Relaxed structures: P6222 NbSi2(10-10) on Amm2 KNbO3(010)

3 cells of NbSi2(10-10) on 4 of KNbO3(010), with [1-21-3] along [100]; the film is strained by −0.7% and −3.5% in the plane and +0.9% along its normal. The learned potential PET-MAD placed the film on the substrate, for up to three pairs of terminations. DFT then relaxed up to 6 Å on each side of the interface, with the rest of the substrate held and the rest of the film rigid, and the same atoms of each slab alone.

The interface (28 K, 55 Nb, 84 O and 54 Si atoms), relaxed in r2SCAN+rVV10:
221
Lattice="7.9309 0 0 0 11.4028 0 0 0 46.08" pbc="T T F"
O 1.984 1.568 6.627
O 5.949 1.568 6.627
O 1.984 7.27 6.627
O 5.949 7.27 6.627
K 0.002 0.03 7.592
K 3.967 0.03 7.592
K 0.002 5.731 7.592
K 3.967 5.731 7.592
O 0 3.104 7.882
O 3.965 3.104 7.882
O 0 8.806 7.882
O 3.965 8.806 7.882
Nb 1.982 2.7 7.981
Nb 5.948 2.7 7.981
Nb 1.982 8.402 7.981
Nb 5.948 8.402 7.981
O 1.983 4.515 9.211
O 5.948 4.515 9.211
O 1.983 10.216 9.211
O 5.948 10.216 9.211
O 1.982 1.567 9.415
O 5.947 1.567 9.415
O 1.982 7.269 9.415
O 5.947 7.269 9.415
Nb 1.997 5.601 10.729
Nb 5.963 5.601 10.729
Nb 1.997 11.302 10.729
Nb 5.963 11.302 10.729
O 3.964 0.091 10.752
O 7.929 0.091 10.752
K 0.003 2.858 10.777
K 3.969 2.858 10.777
O 3.964 5.793 10.752
O 7.929 5.793 10.752
K 0.003 8.559 10.777
K 3.969 8.559 10.777
O 1.983 4.355 12.144
O 5.948 4.355 12.144
O 1.983 10.056 12.144
O 5.948 10.056 12.144
O 1.983 1.504 12.17
O 5.948 1.504 12.17
O 1.983 7.205 12.17
O 5.948 7.205 12.17
Nb 1.983 2.756 13.578
Nb 5.948 2.756 13.578
O 0 2.938 13.578
O 3.965 2.938 13.578
K 0 5.684 13.578
K 3.965 5.684 13.578
Nb 1.983 8.457 13.578
Nb 5.948 8.457 13.578
O 0 8.639 13.578
O 3.965 8.639 13.578
K 0 11.385 13.578
K 3.965 11.385 13.578
O 1.983 1.504 14.986
O 5.948 1.504 14.986
O 1.983 4.355 15.011
O 5.948 4.355 15.011
O 1.983 7.205 14.986
O 5.948 7.205 14.986
O 1.983 10.056 15.011
O 5.948 10.056 15.011
O 0 0.087 16.419
O 3.965 0.087 16.419
K 0 2.833 16.419
K 3.965 2.833 16.419
Nb 1.983 5.606 16.419
Nb 5.948 5.606 16.419
O 0 5.788 16.419
O 3.965 5.788 16.419
K 0 8.534 16.419
K 3.965 8.534 16.419
Nb 1.983 11.308 16.419
Nb 5.948 11.308 16.419
O 1.983 4.355 17.827
O 5.948 4.355 17.827
O 1.983 10.056 17.827
O 5.948 10.056 17.827
O 1.983 1.504 17.853
O 5.948 1.504 17.853
O 1.983 7.205 17.853
O 5.948 7.205 17.853
Nb 1.983 2.756 19.261
Nb 5.948 2.756 19.261
O 0 2.938 19.261
O 3.965 2.938 19.261
K 0 5.684 19.261
K 3.965 5.684 19.261
Nb 1.983 8.457 19.261
Nb 5.948 8.457 19.261
O 0 8.639 19.261
O 3.965 8.639 19.261
K 0 11.385 19.261
K 3.965 11.385 19.261
O 5.968 1.413 20.663
O 1.969 1.476 20.738
O 1.965 4.375 20.694
O 1.976 7.195 20.741
O 5.954 7.159 20.733
O 5.961 4.307 20.791
O 1.979 10.017 20.793
O 5.951 9.971 20.766
K 0.007 2.837 22.045
K 3.958 2.845 22.038
Nb 1.988 5.692 22.009
Nb 5.939 11.354 22.028
Nb 1.999 0 22.09
O 3.974 0.055 22.137
Nb 5.934 5.646 22.085
K 0.002 8.572 22.062
K 3.963 8.564 22.068
O 7.923 0.015 22.219
O 3.961 5.789 22.16
O 0.002 5.824 22.25
O 5.898 1.555 23.388
O 2.034 4.224 23.404
O 2.016 1.381 23.698
O 5.908 4.398 23.675
O 5.818 7.195 23.744
O 2.097 9.996 23.696
O 5.851 10.116 23.747
O 2.097 7.072 23.819
Nb 5.954 2.731 24.758
Nb 1.982 3.014 24.772
K 0.079 0.029 24.933
O 7.921 2.898 24.867
Nb 1.954 8.574 24.885
Nb 5.978 8.612 24.881
O 7.929 8.623 24.893
K 7.854 5.74 24.956
O 3.973 2.899 25.075
K 3.901 0.112 25.199
K 4.028 5.655 25.225
O 3.973 8.655 25.513
O 6.086 1.34 26.095
O 1.841 4.408 26.106
O 6.087 8.274 26.846
O 1.84 8.904 26.85
Nb 3.967 8.605 27.689
Nb 6.55 1.071 27.958
Nb 1.389 4.716 27.964
Si 1.048 0.705 28.369
Si 6.892 5.083 28.377
Si 6.415 8.264 28.525
Si 1.519 8.929 28.528
Si 4.204 1.281 28.711
Si 3.734 4.515 28.71
Si 2.669 6.755 29.003
Si 5.27 10.442 29.006
Si 0.004 2.893 29.18
Nb 2.419 2.606 29.938
Nb 5.519 3.188 29.935
Nb 5.095 6.411 29.862
Nb 0.237 6.988 29.881
Nb 7.7 10.209 29.88
Nb 2.841 10.786 29.859
Si 6.609 0.982 30.726
Si 1.327 4.812 30.728
Si 3.967 8.598 30.676
Si 1.083 0.659 31.294
Si 4.21 1.328 31.337
Si 3.727 4.467 31.337
Si 6.853 5.135 31.294
Si 6.379 8.25 31.316
Si 1.557 8.948 31.316
Nb 0.002 2.897 32.006
Nb 2.646 6.713 32.004
Nb 5.289 10.486 32.002
Si 2.465 2.626 32.64
Si 5.471 3.169 32.639
Si 5.114 6.414 32.611
Si 0.183 6.971 32.62
Si 7.752 10.227 32.62
Si 2.822 10.784 32.611
Si 6.613 0.993 33.328
Si 1.323 4.803 33.329
Si 3.968 8.6 33.313
Nb 1.116 0.675 34.072
Nb 4.176 1.318 34.071
Nb 3.76 4.476 34.072
Nb 6.82 5.119 34.071
Nb 6.404 8.277 34.072
Nb 1.532 8.92 34.071
Si 0.002 2.899 34.847
Si 2.646 6.7 34.847
Si 5.29 10.501 34.847
Si 2.401 2.563 35.497
Si 5.537 3.236 35.496
Si 5.044 6.364 35.497
Si 0.25 7.037 35.496
Si 7.688 10.165 35.497
Si 2.894 10.838 35.496
Nb 6.61 0.997 36.134
Nb 1.323 4.798 36.134
Nb 3.966 8.598 36.134
Si 1.156 0.751 36.782
Si 4.134 1.248 36.781
Si 3.8 4.552 36.782
Si 6.778 5.05 36.781
Si 6.444 8.352 36.782
Si 1.491 8.85 36.781
Si 0.003 2.899 37.608
Si 2.647 6.7 37.608
Si 5.291 10.501 37.608
Nb 2.49 2.604 38.208
Nb 5.444 3.19 38.208
Nb 5.134 6.405 38.208
Nb 0.156 6.991 38.208
Nb 7.777 10.206 38.208
Nb 2.8 10.792 38.208
Si 6.615 1 38.918
Si 1.328 4.801 38.918
Si 3.972 8.602 38.918
Si 1.012 0.958 39.441
Si 4.288 1.034 39.423
Si 3.656 4.759 39.441
Si 6.932 4.835 39.423
Si 1.644 8.636 39.423
Si 6.3 8.56 39.441

The strained slab of P6222 NbSi2(10-10) alone (27 Nb and 54 Si atoms), relaxed in r2SCAN+rVV10:
81
Lattice="7.9309 0 0 0 11.4028 0 0 0 25.6" pbc="T T F"
Nb 6.608 1.004 7.082
Nb 1.321 4.805 7.081
Nb 3.965 8.606 7.081
Si 1.073 0.704 7.542
Si 4.213 1.304 7.542
Si 3.716 4.505 7.543
Si 6.857 5.105 7.543
Si 6.36 8.306 7.543
Si 1.569 8.906 7.543
Si -0.001 2.904 8.2
Si 2.643 6.705 8.2
Si 5.286 10.507 8.2
Nb 2.429 2.601 8.961
Nb 5.5 3.208 8.961
Nb 5.073 6.402 8.961
Nb 0.213 7.009 8.961
Nb 7.716 10.203 8.961
Nb 2.856 10.81 8.961
Si 6.608 1.004 9.747
Si 1.321 4.805 9.746
Si 3.964 8.606 9.746
Si 1.079 0.664 10.368
Si 4.206 1.344 10.367
Si 3.723 4.465 10.368
Si 6.849 5.145 10.367
Si 6.367 8.266 10.368
Si 1.562 8.946 10.367
Nb 7.929 2.905 11.063
Nb 2.642 6.706 11.063
Nb 5.286 10.507 11.063
Si 2.467 2.622 11.69
Si 5.46 3.186 11.69
Si 5.11 6.423 11.69
Si 0.173 6.987 11.69
Si 7.754 10.224 11.69
Si 2.817 10.788 11.69
Si 6.607 1.004 12.39
Si 1.32 4.805 12.39
Si 3.964 8.606 12.39
Nb 1.112 0.682 13.138
Nb 4.171 1.325 13.137
Nb 3.756 4.483 13.138
Nb 6.815 5.125 13.137
Nb 6.399 8.284 13.138
Nb 1.528 8.926 13.137
Si 7.929 2.906 13.913
Si 2.641 6.707 13.913
Si 5.285 10.508 13.913
Si 2.396 2.57 14.563
Si 5.533 3.243 14.562
Si 5.04 6.37 14.563
Si 0.246 7.044 14.562
Si 7.683 10.171 14.563
Si 2.889 10.845 14.562
Nb 6.605 1.004 15.2
Nb 1.318 4.804 15.2
Nb 3.962 8.605 15.2
Si 1.152 0.757 15.848
Si 4.13 1.255 15.846
Si 3.796 4.558 15.848
Si 6.774 5.056 15.846
Si 6.439 8.359 15.848
Si 1.486 8.857 15.846
Si 7.93 2.905 16.674
Si 2.643 6.706 16.674
Si 5.286 10.507 16.674
Nb 2.486 2.611 17.274
Nb 5.439 3.197 17.274
Nb 5.129 6.412 17.274
Nb 0.152 6.998 17.274
Nb 7.773 10.213 17.274
Nb 2.795 10.799 17.274
Si 6.611 1.007 17.983
Si 1.323 4.808 17.983
Si 3.967 8.609 17.983
Si 1.008 0.965 18.506
Si 4.284 1.041 18.489
Si 3.652 4.766 18.506
Si 6.927 4.842 18.489
Si 1.64 8.643 18.489
Si 6.295 8.567 18.506

The interface (28 K, 55 Nb, 84 O and 54 Si atoms), relaxed in r2SCAN+rVV10:
221
Lattice="7.9309 0 0 0 11.4028 0 0 0 46.08" pbc="T T F"
O 1.984 1.568 6.519
O 5.949 1.568 6.519
O 1.984 7.27 6.519
O 5.949 7.27 6.519
K 0.002 0.03 7.484
K 3.967 0.03 7.484
K 0.002 5.731 7.484
K 3.967 5.731 7.484
O 0 3.104 7.775
O 3.965 3.104 7.775
O 0 8.806 7.775
O 3.965 8.806 7.775
Nb 1.982 2.7 7.873
Nb 5.948 2.7 7.873
Nb 1.982 8.402 7.873
Nb 5.948 8.402 7.873
O 1.983 4.515 9.104
O 5.948 4.515 9.104
O 1.983 10.216 9.104
O 5.948 10.216 9.104
O 1.982 1.567 9.307
O 5.947 1.567 9.307
O 1.982 7.269 9.307
O 5.947 7.269 9.307
O 3.964 0.091 10.644
O 7.929 0.091 10.644
Nb 1.997 5.601 10.621
Nb 5.963 5.601 10.621
O 3.964 5.793 10.644
O 7.929 5.793 10.644
Nb 1.997 11.302 10.621
Nb 5.963 11.302 10.621
K 0.003 2.858 10.669
K 3.969 2.858 10.669
K 0.003 8.559 10.669
K 3.969 8.559 10.669
O 1.983 4.355 12.036
O 5.948 4.355 12.036
O 1.983 10.056 12.036
O 5.948 10.056 12.036
O 1.983 1.504 12.062
O 5.948 1.504 12.062
O 1.983 7.205 12.062
O 5.948 7.205 12.062
Nb 1.983 2.756 13.47
Nb 5.948 2.756 13.47
O 0 2.938 13.47
O 3.965 2.938 13.47
K 0 5.684 13.47
K 3.965 5.684 13.47
Nb 1.983 8.457 13.47
Nb 5.948 8.457 13.47
O 0 8.639 13.47
O 3.965 8.639 13.47
K 0 11.385 13.47
K 3.965 11.385 13.47
O 1.983 1.504 14.878
O 5.948 1.504 14.878
O 1.983 4.355 14.903
O 5.948 4.355 14.903
O 1.983 7.205 14.878
O 5.948 7.205 14.878
O 1.983 10.056 14.903
O 5.948 10.056 14.903
O 0 0.087 16.311
O 3.965 0.087 16.311
K 0 2.833 16.311
K 3.965 2.833 16.311
Nb 1.983 5.606 16.311
Nb 5.948 5.606 16.311
O 0 5.788 16.311
O 3.965 5.788 16.311
K 0 8.534 16.311
K 3.965 8.534 16.311
Nb 1.983 11.308 16.311
Nb 5.948 11.308 16.311
O 1.983 1.504 17.745
O 5.948 1.504 17.745
O 1.983 4.355 17.72
O 5.948 4.355 17.72
O 1.983 7.205 17.745
O 5.948 7.205 17.745
O 1.983 10.056 17.72
O 5.948 10.056 17.72
Nb 1.983 2.756 19.153
Nb 5.948 2.756 19.153
O 0 2.938 19.153
O 3.965 2.938 19.153
K 0 5.684 19.153
K 3.965 5.684 19.153
Nb 1.983 8.457 19.153
Nb 5.948 8.457 19.153
O 0 8.639 19.153
O 3.965 8.639 19.153
K 0 11.385 19.153
K 3.965 11.385 19.153
O 1.978 1.459 20.624
O 5.949 1.462 20.623
O 1.976 4.304 20.649
O 5.951 4.31 20.616
O 1.987 7.154 20.612
O 5.946 7.152 20.593
O 1.991 10.01 20.673
O 5.95 10.01 20.675
Nb 1.985 5.672 21.917
Nb 5.952 5.673 21.89
K 0 2.834 21.961
K 3.965 2.839 21.962
K 3.961 8.563 21.952
K 7.929 8.565 21.957
Nb 1.971 11.376 21.971
Nb 5.935 11.375 21.982
O 0.004 0.039 22.069
O 3.965 0.058 22.069
O 3.965 5.747 22.055
O 0 5.774 22.06
O 1.993 4.343 23.529
O 5.999 4.325 23.453
O 1.979 7.12 23.544
O 5.899 7.138 23.46
O 2.025 1.398 23.576
O 6.019 1.4 23.567
O 1.94 10.042 23.56
O 5.877 10.041 23.553
Nb 1.97 2.928 24.701
Nb 5.943 2.965 24.672
Nb 1.989 8.507 24.713
Nb 5.943 8.467 24.682
K 3.972 0.031 24.829
K 7.917 0.023 24.83
O 4.044 2.788 24.806
O 0.065 2.784 24.899
O 3.896 8.703 24.948
O 7.844 8.698 24.85
K 0.023 5.727 25.338
K 3.928 5.692 25.357
O 6.083 3.997 26.332
O 5.812 7.406 26.325
O 2.244 3.727 26.466
O 1.72 7.667 26.459
Si 6.357 4.098 27.979
Si 5.552 7.299 27.975
Si 2.727 3.576 28.062
Si 1.244 7.822 28.058
Si 3.803 0.235 28.179
Si 0.177 11.16 28.173
Si 7.277 1.961 28.71
Si 4.629 9.433 28.711
Si 1.988 5.7 28.88
Nb 1.795 1.533 29.4
Nb 4.795 2.283 29.355
Nb 4.454 5.341 29.39
Nb 7.451 6.057 29.388
Nb 7.111 9.115 29.354
Nb 2.181 9.864 29.398
Si 0.683 3.803 30.022
Si 3.293 7.595 30.027
Si 5.953 11.4 29.998
Si 3.577 0.352 30.812
Si 3.043 3.437 30.835
Si 6.223 4.152 30.819
Si 5.684 7.245 30.819
Si 0.931 7.96 30.834
Si 0.399 11.045 30.811
Nb 7.268 1.897 31.455
Nb 1.988 5.699 31.506
Nb 4.638 9.5 31.456
Si 1.796 1.613 32.101
Si 4.818 2.175 32.097
Si 4.451 5.417 32.092
Si 7.455 5.98 32.092
Si 7.088 9.222 32.096
Si 2.179 9.784 32.101
Si 0.662 3.791 32.776
Si 3.314 7.607 32.776
Si 5.954 11.4 32.777
Nb 3.518 0.318 33.555
Nb 3.102 3.477 33.556
Nb 6.161 4.119 33.555
Nb 5.745 7.277 33.556
Nb 0.874 7.92 33.555
Nb 0.458 11.078 33.556
Si 7.276 1.9 34.306
Si 1.988 5.701 34.306
Si 4.632 9.502 34.306
Si 1.749 1.544 34.992
Si 4.873 2.256 34.994
Si 4.392 5.345 34.992
Si 7.517 6.057 34.994
Si 7.036 9.146 34.992
Si 2.229 9.858 34.994
Nb 0.665 3.798 35.609
Nb 3.309 7.599 35.609
Nb 5.952 11.4 35.609
Si 3.509 0.274 36.316
Si 3.107 3.525 36.312
Si 6.153 4.075 36.316
Si 5.751 7.326 36.312
Si 0.866 7.876 36.316
Si 0.464 11.127 36.312
Si 7.272 1.899 36.919
Si 1.985 5.7 36.919
Si 4.628 9.501 36.919
Nb 1.771 1.566 37.703
Nb 4.841 2.232 37.707
Nb 4.415 5.367 37.703
Nb 7.484 6.032 37.707
Nb 7.058 9.168 37.703
Nb 2.197 9.833 37.707
Si 5.949 0.001 38.465
Si 0.662 3.802 38.465
Si 3.305 7.603 38.465
Si 3.486 0.281 39.222
Si 3.13 3.517 39.211
Si 6.13 4.082 39.222
Si 5.774 7.318 39.211
Si 0.842 7.883 39.222
Si 0.487 11.118 39.211
Nb 7.275 1.9 39.571
Nb 1.988 5.701 39.571
Nb 4.631 9.502 39.571

The strained slab of P6222 NbSi2(10-10) alone (27 Nb and 54 Si atoms), relaxed in r2SCAN+rVV10:
81
Lattice="7.9309 0 0 0 11.4028 0 0 0 25.6" pbc="T T F"
Si 3.805 0.254 7.064
Si 2.808 3.535 7.066
Si 6.449 4.055 7.064
Si 5.451 7.337 7.066
Si 1.161 7.856 7.065
Si 0.164 11.137 7.066
Si 7.272 1.895 7.63
Si 1.985 5.696 7.63
Si 4.628 9.496 7.63
Nb 1.777 1.529 8.283
Nb 4.836 2.26 8.284
Nb 4.42 5.33 8.283
Nb 7.479 6.061 8.284
Nb 7.064 9.131 8.283
Nb 2.192 9.862 8.284
Si 0.663 3.795 8.938
Si 3.307 7.596 8.938
Si 5.95 11.397 8.938
Si 3.57 0.347 9.699
Si 3.043 3.443 9.7
Si 6.213 4.148 9.699
Si 5.686 7.244 9.7
Si 0.926 7.949 9.699
Si 0.399 11.045 9.7
Nb 7.272 1.896 10.388
Nb 1.985 5.696 10.388
Nb 4.628 9.498 10.388
Si 1.799 1.618 11
Si 4.814 2.174 11.001
Si 4.443 5.419 11
Si 7.458 5.975 11.001
Si 7.086 9.22 11
Si 2.171 9.776 11.001
Si 0.663 3.796 11.688
Si 3.307 7.597 11.688
Si 5.95 11.398 11.688
Nb 3.515 0.317 12.46
Nb 3.099 3.475 12.46
Nb 6.159 4.118 12.46
Nb 5.742 7.276 12.46
Nb 0.871 7.919 12.46
Nb 0.455 11.077 12.46
Si 7.273 1.899 13.211
Si 1.986 5.7 13.211
Si 4.629 9.501 13.211
Si 1.746 1.543 13.897
Si 4.87 2.255 13.898
Si 4.39 5.344 13.897
Si 7.514 6.056 13.898
Si 7.033 9.145 13.897
Si 2.227 9.857 13.898
Nb 0.662 3.797 14.514
Nb 3.306 7.598 14.514
Nb 5.949 11.399 14.514
Si 3.507 0.273 15.221
Si 3.105 3.524 15.217
Si 6.15 4.074 15.221
Si 5.748 7.325 15.217
Si 0.863 7.875 15.221
Si 0.461 11.126 15.217
Si 7.269 1.898 15.824
Si 1.982 5.699 15.824
Si 4.625 9.5 15.824
Nb 1.768 1.565 16.608
Nb 4.838 2.23 16.612
Nb 4.412 5.365 16.608
Nb 7.481 6.031 16.612
Nb 7.055 9.166 16.608
Nb 2.194 9.832 16.612
Si 5.946 0 17.369
Si 0.659 3.801 17.369
Si 3.303 7.602 17.369
Si 3.483 0.28 18.127
Si 3.127 3.515 18.116
Si 6.127 4.081 18.127
Si 5.771 7.316 18.116
Si 0.84 7.882 18.127
Si 0.484 11.117 18.116
Nb 7.272 1.899 18.476
Nb 1.985 5.7 18.476
Nb 4.629 9.501 18.476

The interface (28 K, 55 Nb, 84 O and 54 Si atoms), relaxed in r2SCAN+rVV10:
221
Lattice="7.9309 0 0 0 11.4028 0 0 0 46.08" pbc="T T F"
O 1.984 1.568 6.549
O 5.949 1.568 6.549
O 1.984 7.27 6.549
O 5.949 7.27 6.549
K 0.002 0.03 7.514
K 3.967 0.03 7.514
K 0.002 5.731 7.514
K 3.967 5.731 7.514
O 0 3.104 7.804
O 3.965 3.104 7.804
O 0 8.806 7.804
O 3.965 8.806 7.804
Nb 1.982 2.7 7.903
Nb 5.948 2.7 7.903
Nb 1.982 8.402 7.903
Nb 5.948 8.402 7.903
O 1.983 4.515 9.133
O 5.948 4.515 9.133
O 1.983 10.216 9.133
O 5.948 10.216 9.133
O 1.982 1.567 9.337
O 5.947 1.567 9.337
O 1.982 7.269 9.337
O 5.947 7.269 9.337
O 3.964 0.091 10.674
O 7.929 0.091 10.674
K 0.003 2.858 10.699
K 3.969 2.858 10.699
Nb 1.997 5.601 10.651
Nb 5.963 5.601 10.651
O 3.964 5.793 10.674
O 7.929 5.793 10.674
K 0.003 8.559 10.699
K 3.969 8.559 10.699
Nb 1.997 11.302 10.651
Nb 5.963 11.302 10.651
O 1.983 1.504 12.092
O 5.948 1.504 12.092
O 1.983 4.355 12.066
O 5.948 4.355 12.066
O 1.983 7.205 12.092
O 5.948 7.205 12.092
O 1.983 10.056 12.066
O 5.948 10.056 12.066
Nb 1.983 2.756 13.5
Nb 5.948 2.756 13.5
O 0 2.938 13.5
O 3.965 2.938 13.5
K 0 5.684 13.5
K 3.965 5.684 13.5
Nb 1.983 8.457 13.5
Nb 5.948 8.457 13.5
O 0 8.639 13.5
O 3.965 8.639 13.5
K 0 11.385 13.5
K 3.965 11.385 13.5
O 1.983 1.504 14.908
O 5.948 1.504 14.908
O 1.983 4.355 14.933
O 5.948 4.355 14.933
O 1.983 7.205 14.908
O 5.948 7.205 14.908
O 1.983 10.056 14.933
O 5.948 10.056 14.933
O 0 0.087 16.341
O 3.965 0.087 16.341
K 0 2.833 16.341
K 3.965 2.833 16.341
Nb 1.983 5.606 16.341
Nb 5.948 5.606 16.341
O 0 5.788 16.341
O 3.965 5.788 16.341
K 0 8.534 16.341
K 3.965 8.534 16.341
Nb 1.983 11.308 16.341
Nb 5.948 11.308 16.341
O 1.983 4.355 17.749
O 5.948 4.355 17.749
O 1.983 10.056 17.749
O 5.948 10.056 17.749
O 1.983 1.504 17.775
O 5.948 1.504 17.775
O 1.983 7.205 17.775
O 5.948 7.205 17.775
Nb 1.983 2.756 19.183
Nb 5.948 2.756 19.183
O 0 2.938 19.183
O 3.965 2.938 19.183
K 0 5.684 19.183
K 3.965 5.684 19.183
Nb 1.983 8.457 19.183
Nb 5.948 8.457 19.183
O 0 8.639 19.183
O 3.965 8.639 19.183
K 0 11.385 19.183
K 3.965 11.385 19.183
O 1.98 1.454 20.607
O 5.937 1.473 20.634
O 1.992 7.166 20.613
O 5.946 7.172 20.621
O 1.985 4.316 20.691
O 5.943 4.314 20.684
O 1.976 10.019 20.696
O 5.94 10.034 20.694
K 3.967 2.873 21.982
K 7.92 2.879 21.995
Nb 1.985 5.662 21.991
Nb 5.962 5.654 21.991
O 0.004 5.79 22.045
K 3.944 8.572 21.972
K 7.927 8.578 21.977
Nb 1.955 11.361 22.003
Nb 5.927 11.391 21.98
O 3.954 0.085 22.103
O 7.915 0.099 22.08
O 3.971 5.775 22.091
O 1.983 1.632 23.389
O 1.919 7.29 23.426
O 5.921 7.27 23.434
O 5.97 1.569 23.526
O 1.996 4.518 23.598
O 6.044 4.528 23.606
O 1.897 10.199 23.617
O 5.919 10.188 23.596
Nb 1.984 2.884 24.719
Nb 5.929 8.584 24.679
Nb 5.917 2.926 24.782
O 4.014 3.152 24.817
Nb 1.968 8.53 24.756
O 3.874 8.772 24.791
K 4.004 0.106 24.88
K 7.898 0.153 24.932
O 0.101 3.089 24.937
O 7.845 8.736 24.9
K 3.921 5.879 24.997
K 7.884 5.806 25.169
O 2.28 1.604 26.144
O 1.886 7.384 26.299
O 5.667 7.625 26.359
O 6.063 2.147 26.467
Si 2.489 0.963 27.67
Si 5.643 8.614 27.734
Si 5.216 4.868 27.807
Si 2.53 4.555 27.875
Si 0.063 9.331 27.938
Si 0.113 0.445 28.061
Nb 6.683 2.76 28.331
Nb 1.509 6.979 28.252
Nb 4.104 10.547 28.62
Si 1.263 2.665 29.074
Si 3.813 6.375 29.21
Si 7.043 7.127 29.241
Si 4.342 3.251 29.33
Si 0.102 4.883 29.377
Si 6.464 10.322 29.486
Si 1.744 10.821 29.497
Si 5.4 1.078 29.81
Si 2.766 8.627 29.805
Nb 2.507 4.534 30.602
Nb 5.643 5.207 30.573
Nb 5.192 8.296 30.61
Nb 7.848 0.782 30.68
Nb 2.981 1.423 30.653
Nb 0.337 8.972 30.671
Si 6.75 3 31.34
Si 1.411 6.741 31.357
Si 4.092 10.564 31.358
Si 1.204 2.65 32.061
Si 4.33 3.346 32.065
Si 3.839 6.39 32.054
Si 6.96 7.09 32.057
Si 6.488 10.209 32.097
Si 1.681 10.925 32.103
Nb 5.402 1.078 32.674
Nb 0.116 4.87 32.723
Nb 2.772 8.653 32.667
Si 7.862 0.794 33.39
Si 2.95 1.341 33.391
Si 2.575 4.596 33.39
Si 5.594 5.142 33.391
Si 5.218 8.396 33.39
Si 0.307 8.943 33.391
Si 6.726 2.966 34.048
Si 1.439 6.767 34.048
Si 4.083 10.568 34.048
Nb 1.236 2.647 34.8
Nb 4.286 3.29 34.8
Nb 3.88 6.448 34.8
Nb 6.93 7.091 34.8
Nb 6.524 10.249 34.8
Nb 1.642 10.892 34.8
Si 5.404 1.069 35.576
Si 0.117 4.87 35.576
Si 2.76 8.67 35.576
Si 7.825 0.709 36.27
Si 2.987 1.432 36.269
Si 2.538 4.51 36.27
Si 5.63 5.233 36.269
Si 5.182 8.311 36.27
Si 0.343 9.034 36.269
Nb 6.724 2.968 36.825
Nb 1.436 6.769 36.825
Nb 4.08 10.57 36.825
Si 1.221 2.721 37.632
Si 4.296 3.218 37.633
Si 3.865 6.522 37.632
Si 6.94 7.019 37.633
Si 6.508 10.323 37.632
Si 1.652 10.82 37.633
Si 5.406 1.074 38.195
Si 0.119 4.875 38.195
Si 2.762 8.675 38.195
Nb 7.885 0.78 38.929
Nb 2.921 1.354 38.929
Nb 2.597 4.581 38.929
Nb 5.565 5.155 38.929
Nb 5.241 8.382 38.929
Nb 0.278 8.956 38.929
Si 6.775 2.995 39.588
Si 1.488 6.796 39.588
Si 4.132 10.597 39.588

The strained slab of P6222 NbSi2(10-10) alone (27 Nb and 54 Si atoms), relaxed in r2SCAN+rVV10:
81
Lattice="7.9309 0 0 0 11.4028 0 0 0 25.6" pbc="T T F"
Si 0.425 1.263 6.796
Si 3.067 5.062 6.797
Si 5.712 8.863 6.797
Si 2.906 1.327 7.005
Si 5.548 5.126 7.006
Si 0.262 8.929 7.005
Nb 6.69 2.974 7.748
Nb 1.403 6.775 7.747
Nb 4.047 10.576 7.747
Si 4.139 3.249 8.112
Si 6.784 7.052 8.115
Si 1.496 10.852 8.113
Si 1.167 2.752 8.512
Si 3.811 6.552 8.512
Si 6.454 10.354 8.512
Si 5.361 1.097 8.937
Si 0.074 4.899 8.936
Si 2.717 8.699 8.937
Nb 7.829 0.772 9.741
Nb 2.541 4.573 9.741
Nb 5.185 8.374 9.741
Nb 2.928 1.389 9.764
Nb 5.572 5.19 9.764
Nb 0.284 8.99 9.764
Si 6.691 2.98 10.486
Si 1.404 6.781 10.485
Si 4.048 10.582 10.485
Si 1.175 2.631 11.214
Si 4.282 3.327 11.181
Si 3.819 6.432 11.214
Si 6.926 7.128 11.181
Si 6.463 10.233 11.214
Si 1.638 10.929 11.181
Nb 5.368 1.078 11.808
Nb 0.08 4.879 11.809
Nb 2.724 8.68 11.808
Si 7.829 0.804 12.514
Si 2.917 1.35 12.515
Si 2.542 4.605 12.514
Si 5.561 5.151 12.515
Si 5.185 8.406 12.514
Si 0.274 8.952 12.515
Si 6.693 2.975 13.172
Si 1.406 6.776 13.172
Si 4.05 10.577 13.172
Nb 1.203 2.656 13.924
Nb 4.253 3.299 13.925
Nb 3.847 6.457 13.924
Nb 6.896 7.1 13.925
Nb 6.491 10.258 13.924
Nb 1.609 10.901 13.925
Si 5.371 1.078 14.701
Si 0.084 4.879 14.701
Si 2.727 8.68 14.701
Si 7.792 0.718 15.395
Si 2.954 1.441 15.393
Si 2.505 4.519 15.395
Si 5.597 5.242 15.393
Si 5.149 8.32 15.395
Si 0.31 9.043 15.393
Nb 6.691 2.978 15.95
Nb 1.403 6.778 15.95
Nb 4.047 10.579 15.95
Si 1.188 2.731 16.756
Si 4.263 3.228 16.757
Si 3.832 6.532 16.756
Si 6.907 7.029 16.757
Si 6.475 10.332 16.756
Si 1.619 10.829 16.757
Si 5.373 1.083 17.319
Si 0.086 4.884 17.319
Si 2.729 8.685 17.319
Nb 7.851 0.79 18.053
Nb 2.888 1.363 18.054
Nb 2.564 4.591 18.053
Nb 5.532 5.164 18.054
Nb 5.208 8.392 18.053
Nb 0.245 8.965 18.054
Si 6.742 3.005 18.712
Si 1.455 6.806 18.712
Si 4.099 10.607 18.712
